Relaxed structures: amorphous BYO3 on 4H-SiC

The learned potential PET-MAD made the insulator by melting and quenching. DFT then relaxed each cell, the stacks only partly.

A periodic stack with two interfaces, and hydrogen caps where the channel is cut (B21C120H24O75Si120Y21), relaxed in r2SCAN:
381
Lattice="9.2284 5.328 0 -9.2284 5.328 0 0 0 46.054" pbc="T T T"
Si -4.607 2.695 0.023
Si -6.143 5.364 0.034
Si 1.522 7.938 0.035
Si -4.654 7.955 0.033
Si -0.013 10.611 0.046
Si -0.01 5.348 0.051
Si -1.523 8.022 0.073
C 0.022 1.749 0.577
C -3.073 1.784 0.591
C -1.538 4.422 0.581
C 1.537 4.422 0.567
C 4.616 4.422 0.588
C -3.067 7.08 0.551
C 3.091 7.087 0.582
C 1.55 9.74 0.581
C -4.631 4.447 0.677
C 7.677 4.447 0.686
C -6.146 7.096 0.731
C -0.016 7.109 0.701
Si -3.074 1.776 2.49
Si 0.004 1.772 2.49
Si -4.617 4.443 2.533
Si -1.54 4.432 2.494
Si 1.542 4.432 2.485
Si 4.612 4.438 2.49
Si 7.686 4.444 2.539
Si -3.074 7.096 2.499
Si -0.004 7.107 2.55
Si 3.082 7.097 2.495
Si 1.543 9.762 2.506
Si 3.077 1.776 2.556
C -1.538 0.888 3.142
C 1.538 0.888 3.142
C -6.152 3.552 3.142
C -3.076 3.552 3.142
C 0 3.552 3.142
C 3.076 3.552 3.142
C 6.152 3.552 3.142
C -4.614 6.216 3.142
C -1.538 6.216 3.142
C 1.538 6.216 3.142
C 4.614 6.216 3.142
C 0 8.88 3.142
Si -1.538 0.888 5.036
Si 1.538 0.888 5.036
Si -6.152 3.552 5.036
Si -3.076 3.552 5.036
Si 0 3.552 5.036
Si 3.076 3.552 5.036
Si 6.152 3.552 5.036
Si -4.614 6.216 5.036
Si -1.538 6.216 5.036
Si 1.538 6.216 5.036
Si 4.614 6.216 5.036
Si 0 8.88 5.036
C -3.076 1.776 5.666
C 0 1.776 5.666
C 3.076 1.776 5.666
C -7.69 4.44 5.666
C -4.614 4.44 5.666
C -1.538 4.44 5.666
C 1.538 4.44 5.666
C 4.614 4.44 5.666
C 7.69 4.44 5.666
C -3.076 7.104 5.666
C 0 7.104 5.666
C 3.076 7.104 5.666
Si -3.076 1.776 7.554
Si 0 1.776 7.554
Si 3.076 1.776 7.554
Si -7.69 4.44 7.554
Si -4.614 4.44 7.554
Si -1.538 4.44 7.554
Si 1.538 4.44 7.554
Si 4.614 4.44 7.554
Si 7.69 4.44 7.554
Si -3.076 7.104 7.554
Si 0 7.104 7.554
Si 3.076 7.104 7.554
C 0 0 8.178
C -4.614 2.664 8.178
C -1.538 2.664 8.178
C 1.538 2.664 8.178
C 4.614 2.664 8.178
C -6.152 5.328 8.178
C -3.076 5.328 8.178
C 0 5.328 8.178
C 3.076 5.328 8.178
C 6.152 5.328 8.178
C -1.538 7.992 8.178
C 1.538 7.992 8.178
Si 0 0 10.071
Si -4.614 2.664 10.071
Si -1.538 2.664 10.071
Si 1.538 2.664 10.071
Si 4.614 2.664 10.071
Si -6.152 5.328 10.071
Si -3.076 5.328 10.071
Si 0 5.328 10.071
Si 3.076 5.328 10.071
Si 6.152 5.328 10.071
Si -1.538 7.992 10.071
Si 1.538 7.992 10.071
C -3.076 1.776 10.702
C 0 1.776 10.702
C 3.076 1.776 10.702
C -7.69 4.44 10.702
C -4.614 4.44 10.702
C -1.538 4.44 10.702
C 1.538 4.44 10.702
C 4.614 4.44 10.702
C 7.69 4.44 10.702
C -3.076 7.104 10.702
C 0 7.104 10.702
C 3.076 7.104 10.702
H -3.076 1.776 11.772
H 0 1.776 11.772
H 3.076 1.776 11.772
H -7.69 4.44 11.772
H -4.614 4.44 11.772
H -1.538 4.44 11.772
H 1.538 4.44 11.772
H 4.614 4.44 11.772
H 7.69 4.44 11.772
H -3.076 7.104 11.772
H 0 7.104 11.772
H 3.076 7.104 11.772
H -3.076 1.776 15.632
H 0 1.776 15.632
H 3.076 1.776 15.632
H -7.69 4.44 15.632
H -4.614 4.44 15.632
H -1.538 4.44 15.632
H 1.538 4.44 15.632
H 4.614 4.44 15.632
H 7.69 4.44 15.632
H -3.076 7.104 15.632
H 0 7.104 15.632
H 3.076 7.104 15.632
C -3.076 1.776 16.702
C 0 1.776 16.702
C 3.076 1.776 16.702
C -7.69 4.44 16.702
C -4.614 4.44 16.702
C -1.538 4.44 16.702
C 1.538 4.44 16.702
C 4.614 4.44 16.702
C 7.69 4.44 16.702
C -3.076 7.104 16.702
C 0 7.104 16.702
C 3.076 7.104 16.702
Si 0 0 17.333
Si -4.614 2.664 17.333
Si -1.538 2.664 17.333
Si 1.538 2.664 17.333
Si 4.614 2.664 17.333
Si -6.152 5.328 17.333
Si -3.076 5.328 17.333
Si 0 5.328 17.333
Si 3.076 5.328 17.333
Si 6.152 5.328 17.333
Si -1.538 7.992 17.333
Si 1.538 7.992 17.333
C 0 0 19.227
C -4.614 2.664 19.227
C -1.538 2.664 19.227
C 1.538 2.664 19.227
C 4.614 2.664 19.227
C -6.152 5.328 19.227
C -3.076 5.328 19.227
C 0 5.328 19.227
C 3.076 5.328 19.227
C 6.152 5.328 19.227
C -1.538 7.992 19.227
C 1.538 7.992 19.227
Si -3.076 1.776 19.85
Si 0 1.776 19.85
Si 3.076 1.776 19.85
Si -7.69 4.44 19.85
Si -4.614 4.44 19.85
Si -1.538 4.44 19.85
Si 1.538 4.44 19.85
Si 4.614 4.44 19.85
Si 7.69 4.44 19.85
Si -3.076 7.104 19.85
Si 0 7.104 19.85
Si 3.076 7.104 19.85
C -3.076 1.776 21.738
C 0 1.776 21.738
C 3.076 1.776 21.738
C -7.69 4.44 21.738
C -4.614 4.44 21.738
C -1.538 4.44 21.738
C 1.538 4.44 21.738
C 4.614 4.44 21.738
C 7.69 4.44 21.738
C -3.076 7.104 21.738
C 0 7.104 21.738
C 3.076 7.104 21.738
Si -1.538 0.888 22.369
Si 1.538 0.888 22.369
Si -6.152 3.552 22.369
Si -3.076 3.552 22.369
Si 0 3.552 22.369
Si 3.076 3.552 22.369
Si 6.152 3.552 22.369
Si -4.614 6.216 22.369
Si -1.538 6.216 22.369
Si 1.538 6.216 22.369
Si 4.614 6.216 22.369
Si 0 8.88 22.369
C -1.538 0.888 24.262
C 1.538 0.888 24.262
C -6.152 3.552 24.262
C -3.076 3.552 24.262
C 0 3.552 24.262
C 3.076 3.552 24.262
C 6.152 3.552 24.262
C -4.614 6.216 24.262
C -1.538 6.216 24.262
C 1.538 6.216 24.262
C 4.614 6.216 24.262
C 0 8.88 24.262
Si -3.078 1.779 24.897
Si -0.003 1.76 24.866
Si 3.082 1.781 24.914
Si -4.613 4.439 24.934
Si -1.554 4.444 24.873
Si 1.548 4.441 24.86
Si 4.614 4.434 24.9
Si 7.691 4.445 24.857
Si -3.09 7.115 24.927
Si 0.006 7.098 24.883
Si 3.084 7.118 24.896
Si 1.538 9.759 24.892
C -0.008 1.738 26.747
C 1.56 4.443 26.721
C -1.577 4.455 26.74
C 7.692 4.451 26.715
C -3.064 1.785 26.799
C 3.074 1.789 26.846
C 4.612 4.448 26.789
C 0.004 7.079 26.786
C 3.104 7.143 26.77
C 1.525 9.743 26.77
C -4.612 4.464 26.857
C -3.107 7.158 26.891
Si -1.524 2.676 27.325
Si 1.509 2.665 27.314
Si -0.008 5.275 27.285
Si -1.513 8.029 27.308
Si 6.166 5.325 27.397
Si 3.095 5.378 27.363
Si -0.006 10.605 27.359
Si -4.58 2.675 27.483
Si -6.197 5.322 27.454
Si -3.082 5.375 27.512
Si 1.557 7.966 27.45
Si 4.553 2.733 27.554
O 1.218 2.726 28.949
O 0.043 4.923 28.912
O -1.254 2.833 28.964
O -6.395 5.292 29.045
O 6.226 5.268 28.996
O 3.128 5.497 28.973
O -1.32 8.251 28.958
O -4.463 2.653 29.147
O -2.999 5.494 29.146
O 1.534 7.882 29.079
O -0.063 10.37 29.081
O 4.437 2.894 29.282
B 0.04 3.487 29.417
B -0.513 9.173 29.682
B 3.472 3.015 30.402
Y 1.493 5.771 30.416
Y -5.971 3.737 30.451
Y 4.901 5.85 30.497
Y -2.375 3.978 30.677
O 0.052 3.474 30.808
Y -2.554 7.643 30.769
Y 0.859 1.187 30.851
O 2.981 1.866 30.903
O -0.475 8.902 30.991
O 3.23 4.197 31.083
O -1.184 6 31.277
O -2.828 1.912 31.537
O 2.613 7.264 31.529
O 5.986 4.263 31.69
O -4.275 4.488 31.937
O -7.292 4.815 31.988
B -0.634 5.284 32.344
O -0.717 1.181 32.483
B -2.022 1.604 32.611
O 0.686 5.587 32.646
O -3.903 7.588 32.638
B 5.306 3.66 32.724
Y 0.979 8.253 32.782
O -1.46 4.36 32.906
Y -5.67 6.214 32.858
O 1.945 2.166 33.563
Y 2.278 4.337 33.741
O 4.65 4.358 33.695
O -1.09 7.712 33.712
O -2.497 1.882 33.894
Y -3.398 3.996 33.942
B -1.827 6.893 34.313
O 2.163 7.617 34.469
Y 0.027 1.705 34.583
O -5.069 5.286 34.768
O -2.52 6.05 34.955
O 0.515 3.877 35.072
O 0.67 10.053 35.139
O 3.077 5.613 35.435
Y 5.496 5.692 35.502
O -4.489 2.728 35.565
O 7.758 5.554 35.582
B 2.449 6.812 35.576
B -0.57 9.904 35.739
Y -6.533 4.085 35.907
O 5.879 3.578 36.35
B 0.375 3.801 36.442
O -0.875 8.788 36.528
B -3.864 2.894 36.8
Y -4.109 6.311 36.804
O 2.104 7.401 36.782
B -2.222 8.372 36.848
O 0.478 2.451 36.884
O -6.388 5.898 37.087
O -3.692 4.181 37.303
O 0.122 4.803 37.263
O 5.814 7.131 37.449
O -2.214 7.216 37.571
Y 0.088 6.876 37.701
B 0.441 2.18 38.303
B -6.435 6.575 38.285
O 1.633 1.707 38.84
O -5.192 6.759 38.856
O -0.657 2.403 38.992
Y -2.607 3.199 39.316
O 0.177 7.227 39.656
O -4.799 3.827 40.218
O -2.38 5.147 40.221
Y -4.401 6.045 40.823
Y -1.079 6.632 41.148
O -2.762 1.764 41.223
B -4.81 3.379 41.466
B 5.278 6.521 41.541
O 2.257 3.699 41.556
O -3.038 7.447 41.608
O 4.955 5.221 41.688
O 4.152 7.372 41.759
O 0.796 1.819 41.889
B 1.985 2.433 41.942
Y 2.714 5.575 42.284
O -4.43 4.283 42.467
O 0.725 6.571 42.493
O -6.081 7.021 42.469
O -1.27 9.605 42.528
Y -1.015 1.278 42.727
Y 5.707 3.638 42.992
B -4.128 4.112 43.826
B 0.65 6.662 43.846
B -0.918 9.394 43.804
B -6.139 6.986 43.933
O 3.104 5.304 44.334
O 1.915 2.388 44.437
O -1.433 2.587 44.354
O -4.589 2.982 44.437
O -3.299 5.047 44.396
O 6.247 5.276 44.405
O -4.847 7.79 44.438
O -1.445 8.252 44.444
O -0.154 10.382 44.434
O -6.062 5.631 44.47
O -0.011 5.637 44.482
O 1.322 7.706 44.458
Si -1.513 2.638 45.957
Si 1.594 2.614 46.03
Si -3.101 5.269 46.042
Si 3.09 5.303 45.954
Si 6.153 5.334 46.016

A periodic stack with two interfaces, and hydrogen caps where the channel is cut (B21C120H24O75Si120Y21), relaxed in r2SCAN:
381
Lattice="9.2284 5.328 0 -9.2284 5.328 0 0 0 45.1904" pbc="T T T"
Si -4.586 2.688 -0.001
Si -3.063 5.349 0.005
Si 6.163 5.317 0.005
Si 3.144 5.359 0.023
Si -1.522 8.034 0.011
Si 1.59 8.031 0.008
Si -0.038 10.615 0.021
Si -6.169 5.309 0.148
C 0.032 7.103 0.532
C 0.005 1.757 0.567
C -1.522 4.439 0.58
C 1.568 4.441 0.569
C 4.63 4.423 0.632
C -4.595 4.457 0.648
C -6.15 7.095 0.627
C -3.055 7.12 0.596
C 3.097 7.129 0.636
C 6.155 7.101 0.635
C 7.681 4.442 0.691
C 1.518 9.771 0.68
Si 0 1.77 2.488
Si 3.075 1.779 2.516
Si -4.605 4.44 2.53
Si -1.534 4.439 2.491
Si 1.543 4.439 2.485
Si 4.619 4.433 2.511
Si 7.685 4.442 2.538
Si -3.073 7.11 2.501
Si 0.009 7.1 2.483
Si 3.08 7.107 2.518
Si 6.152 7.102 2.51
Si 1.529 9.767 2.546
C -1.538 0.888 3.142
C 1.538 0.888 3.142
C -6.152 3.552 3.142
C -3.076 3.552 3.142
C 0 3.552 3.142
C 3.076 3.552 3.142
C 6.152 3.552 3.142
C -4.614 6.216 3.142
C -1.538 6.216 3.142
C 1.538 6.216 3.142
C 4.614 6.216 3.142
C 0 8.88 3.142
Si -1.538 0.888 5.036
Si 1.538 0.888 5.036
Si -6.152 3.552 5.036
Si -3.076 3.552 5.036
Si 0 3.552 5.036
Si 3.076 3.552 5.036
Si 6.152 3.552 5.036
Si -4.614 6.216 5.036
Si -1.538 6.216 5.036
Si 1.538 6.216 5.036
Si 4.614 6.216 5.036
Si 0 8.88 5.036
C -3.076 1.776 5.666
C 0 1.776 5.666
C 3.076 1.776 5.666
C -7.69 4.44 5.666
C -4.614 4.44 5.666
C -1.538 4.44 5.666
C 1.538 4.44 5.666
C 4.614 4.44 5.666
C 7.69 4.44 5.666
C -3.076 7.104 5.666
C 0 7.104 5.666
C 3.076 7.104 5.666
Si -3.076 1.776 7.554
Si 0 1.776 7.554
Si 3.076 1.776 7.554
Si -7.69 4.44 7.554
Si -4.614 4.44 7.554
Si -1.538 4.44 7.554
Si 1.538 4.44 7.554
Si 4.614 4.44 7.554
Si 7.69 4.44 7.554
Si -3.076 7.104 7.554
Si 0 7.104 7.554
Si 3.076 7.104 7.554
C 0 0 8.178
C -4.614 2.664 8.178
C -1.538 2.664 8.178
C 1.538 2.664 8.178
C 4.614 2.664 8.178
C -6.152 5.328 8.178
C -3.076 5.328 8.178
C 0 5.328 8.178
C 3.076 5.328 8.178
C 6.152 5.328 8.178
C -1.538 7.992 8.178
C 1.538 7.992 8.178
Si 0 0 10.071
Si -4.614 2.664 10.071
Si -1.538 2.664 10.071
Si 1.538 2.664 10.071
Si 4.614 2.664 10.071
Si -6.152 5.328 10.071
Si -3.076 5.328 10.071
Si 0 5.328 10.071
Si 3.076 5.328 10.071
Si 6.152 5.328 10.071
Si -1.538 7.992 10.071
Si 1.538 7.992 10.071
C -3.076 1.776 10.702
C 0 1.776 10.702
C 3.076 1.776 10.702
C -7.69 4.44 10.702
C -4.614 4.44 10.702
C -1.538 4.44 10.702
C 1.538 4.44 10.702
C 4.614 4.44 10.702
C 7.69 4.44 10.702
C -3.076 7.104 10.702
C 0 7.104 10.702
C 3.076 7.104 10.702
H -3.076 1.776 11.772
H 0 1.776 11.772
H 3.076 1.776 11.772
H -7.69 4.44 11.772
H -4.614 4.44 11.772
H -1.538 4.44 11.772
H 1.538 4.44 11.772
H 4.614 4.44 11.772
H 7.69 4.44 11.772
H -3.076 7.104 11.772
H 0 7.104 11.772
H 3.076 7.104 11.772
H -3.076 1.776 15.632
H 0 1.776 15.632
H 3.076 1.776 15.632
H -7.69 4.44 15.632
H -4.614 4.44 15.632
H -1.538 4.44 15.632
H 1.538 4.44 15.632
H 4.614 4.44 15.632
H 7.69 4.44 15.632
H -3.076 7.104 15.632
H 0 7.104 15.632
H 3.076 7.104 15.632
C -3.076 1.776 16.702
C 0 1.776 16.702
C 3.076 1.776 16.702
C -7.69 4.44 16.702
C -4.614 4.44 16.702
C -1.538 4.44 16.702
C 1.538 4.44 16.702
C 4.614 4.44 16.702
C 7.69 4.44 16.702
C -3.076 7.104 16.702
C 0 7.104 16.702
C 3.076 7.104 16.702
Si 0 0 17.333
Si -4.614 2.664 17.333
Si -1.538 2.664 17.333
Si 1.538 2.664 17.333
Si 4.614 2.664 17.333
Si -6.152 5.328 17.333
Si -3.076 5.328 17.333
Si 0 5.328 17.333
Si 3.076 5.328 17.333
Si 6.152 5.328 17.333
Si -1.538 7.992 17.333
Si 1.538 7.992 17.333
C 0 0 19.227
C -4.614 2.664 19.227
C -1.538 2.664 19.227
C 1.538 2.664 19.227
C 4.614 2.664 19.227
C -6.152 5.328 19.227
C -3.076 5.328 19.227
C 0 5.328 19.227
C 3.076 5.328 19.227
C 6.152 5.328 19.227
C -1.538 7.992 19.227
C 1.538 7.992 19.227
Si -3.076 1.776 19.85
Si 0 1.776 19.85
Si 3.076 1.776 19.85
Si -7.69 4.44 19.85
Si -4.614 4.44 19.85
Si -1.538 4.44 19.85
Si 1.538 4.44 19.85
Si 4.614 4.44 19.85
Si 7.69 4.44 19.85
Si -3.076 7.104 19.85
Si 0 7.104 19.85
Si 3.076 7.104 19.85
C -3.076 1.776 21.738
C 0 1.776 21.738
C 3.076 1.776 21.738
C -7.69 4.44 21.738
C -4.614 4.44 21.738
C -1.538 4.44 21.738
C 1.538 4.44 21.738
C 4.614 4.44 21.738
C 7.69 4.44 21.738
C -3.076 7.104 21.738
C 0 7.104 21.738
C 3.076 7.104 21.738
Si -1.538 0.888 22.369
Si 1.538 0.888 22.369
Si -6.152 3.552 22.369
Si -3.076 3.552 22.369
Si 0 3.552 22.369
Si 3.076 3.552 22.369
Si 6.152 3.552 22.369
Si -4.614 6.216 22.369
Si -1.538 6.216 22.369
Si 1.538 6.216 22.369
Si 4.614 6.216 22.369
Si 0 8.88 22.369
C -1.538 0.888 24.262
C 1.538 0.888 24.262
C -6.152 3.552 24.262
C -3.076 3.552 24.262
C 0 3.552 24.262
C 3.076 3.552 24.262
C 6.152 3.552 24.262
C -4.614 6.216 24.262
C -1.538 6.216 24.262
C 1.538 6.216 24.262
C 4.614 6.216 24.262
C 0 8.88 24.262
Si 0 1.772 24.896
Si 3.067 1.776 24.852
Si -7.693 4.442 24.926
Si -4.615 4.436 24.89
Si -1.534 4.438 24.899
Si 1.532 4.436 24.885
Si 4.614 4.439 24.877
Si 7.691 4.447 24.917
Si -3.067 7.098 24.871
Si -0.004 7.107 24.916
Si 3.069 7.101 24.9
Si 6.147 7.1 24.891
C 3.056 1.777 26.703
C -3.068 7.091 26.749
C -0.008 1.768 26.773
C -4.625 4.429 26.787
C -1.534 4.432 26.798
C 1.521 4.43 26.757
C 4.603 4.42 26.772
C 7.678 4.458 26.838
C -0.022 7.12 26.832
C 3.053 7.09 26.79
C 6.122 7.095 26.779
C -7.694 4.452 26.875
Si -4.625 7.95 27.242
Si -1.55 2.634 27.375
Si 1.524 2.661 27.417
Si -3.08 5.317 27.41
Si 0.016 5.328 27.415
Si 3.048 5.295 27.374
Si 6.106 5.33 27.435
Si -6.133 5.363 27.36
Si -1.575 8.008 27.428
Si 4.583 7.976 27.392
Si -0.013 0.032 27.495
Si 1.53 7.987 27.498
O -4.667 7.772 28.918
O -1.594 2.57 29.005
O 1.598 2.577 29.023
O 3.021 5.171 29.004
O -3.065 5.334 29.026
O -5.982 5.644 29.024
O 4.518 7.973 29.036
O 0.091 5.315 29.071
O 5.962 5.348 29.085
O 1.543 7.9 29.116
O -1.753 8.121 29.071
O -0.052 0.152 29.155
B -5.36 6.751 29.603
Y -1.574 4.423 30.174
B 4.68 7.53 30.29
Y 4.37 4.169 30.425
Y 1.677 6.245 30.417
B -1.991 8.05 30.393
Y 7.502 6.149 30.496
Y 1.421 1.165 30.616
O -3.391 2.842 30.936
O -5.618 7.031 30.878
O 3.984 6.625 30.988
O -1.558 6.89 31.038
O -2.591 9.04 31.149
O -0.3 2.402 31.445
O 2.326 4.338 31.637
O -0.304 10.346 32.011
B -3.237 3.337 32.217
O 0.014 5.75 32.209
B -1.041 6.621 32.315
O -2.285 4.233 32.462
O 4.125 3.384 32.743
B 2.794 3.754 32.752
O -7.405 5.533 32.934
O 6.246 6.11 32.858
Y -0.091 3.729 33.119
B -8.693 5.139 33.103
O -4.116 2.889 33.204
O 2.169 7.968 33.267
B 5.248 6.817 33.415
Y -1.975 9.446 33.381
O -1.526 7.177 33.455
B -4.575 7.93 33.778
O 2.042 3.482 33.858
O -4.75 6.607 34.034
Y -5.751 4.543 34.058
B 1.852 7.081 34.104
O -0.064 10.164 34.336
O 4.368 6.339 34.359
O 5.534 3.285 34.549
O 1.47 6.24 34.968
O -0.422 3.602 35.256
Y -2.826 6.711 35.429
B 4.718 6.039 35.662
O -6.821 4.042 35.814
Y 1.918 4.221 35.905
O -3.913 4.517 35.922
O -1.765 8.562 36.163
O 3.992 5.1 36.334
O 5.834 6.582 36.271
Y 0.168 9.364 36.416
Y -2.089 3.275 36.574
O -1.518 5.658 37.191
O -4.135 7.511 37.224
O 2.67 2.619 37.379
Y 5.938 4.41 37.407
Y -5.439 3.936 37.451
B -0.193 5.812 37.501
B -5.447 7.145 37.567
O 0.367 7.122 37.558
O 0.677 4.789 37.73
O 8.162 5.201 37.982
O -0.763 2.277 38.052
O -5.524 5.926 38.197
B 1.455 7.611 38.27
O 1.489 8.968 38.372
B -0.532 1.019 38.528
O -3.471 3.754 38.678
O 2.623 6.948 38.678
Y -3.161 6.131 39.029
Y 1.19 3.052 39.122
O 4.975 4.113 39.299
O 0.449 0.962 39.522
B 2.405 6.589 40.036
B 4.302 3.219 40.062
B -3.363 3.576 40.076
O -1.256 6.209 40.072
O 1.009 6.857 40.315
O 2.949 3.329 40.435
B -0.008 5.869 40.36
O -4.302 7.364 40.436
Y 0.668 9.62 40.463
O 0.327 4.551 40.685
O -2.965 2.502 40.759
O -3.554 4.776 40.784
O 3.243 6.129 40.91
O -6.75 4.252 41.595
O -1.037 9.439 41.568
Y -1.692 4.254 42.279
Y -4.765 6.174 42.287
Y 5.086 6.508 42.28
Y 1.998 4.376 42.363
B -6.818 4.042 42.947
B -0.974 9.378 42.924
O 0.052 5.175 43.435
O -1.622 2.637 43.526
O 1.618 2.651 43.495
O -3.098 5.38 43.524
O -4.703 7.854 43.527
O 1.784 8.31 43.538
O -4.588 2.764 43.561
O 6.198 5.308 43.579
O 3.306 5.476 43.579
O -1.454 8.254 43.568
O -0.169 10.336 43.575
O -6.253 5.124 43.658
Si 1.553 2.638 45.122
Si 0.028 5.306 45.101
Si -4.616 7.987 45.148
Si -1.548 2.634 45.153
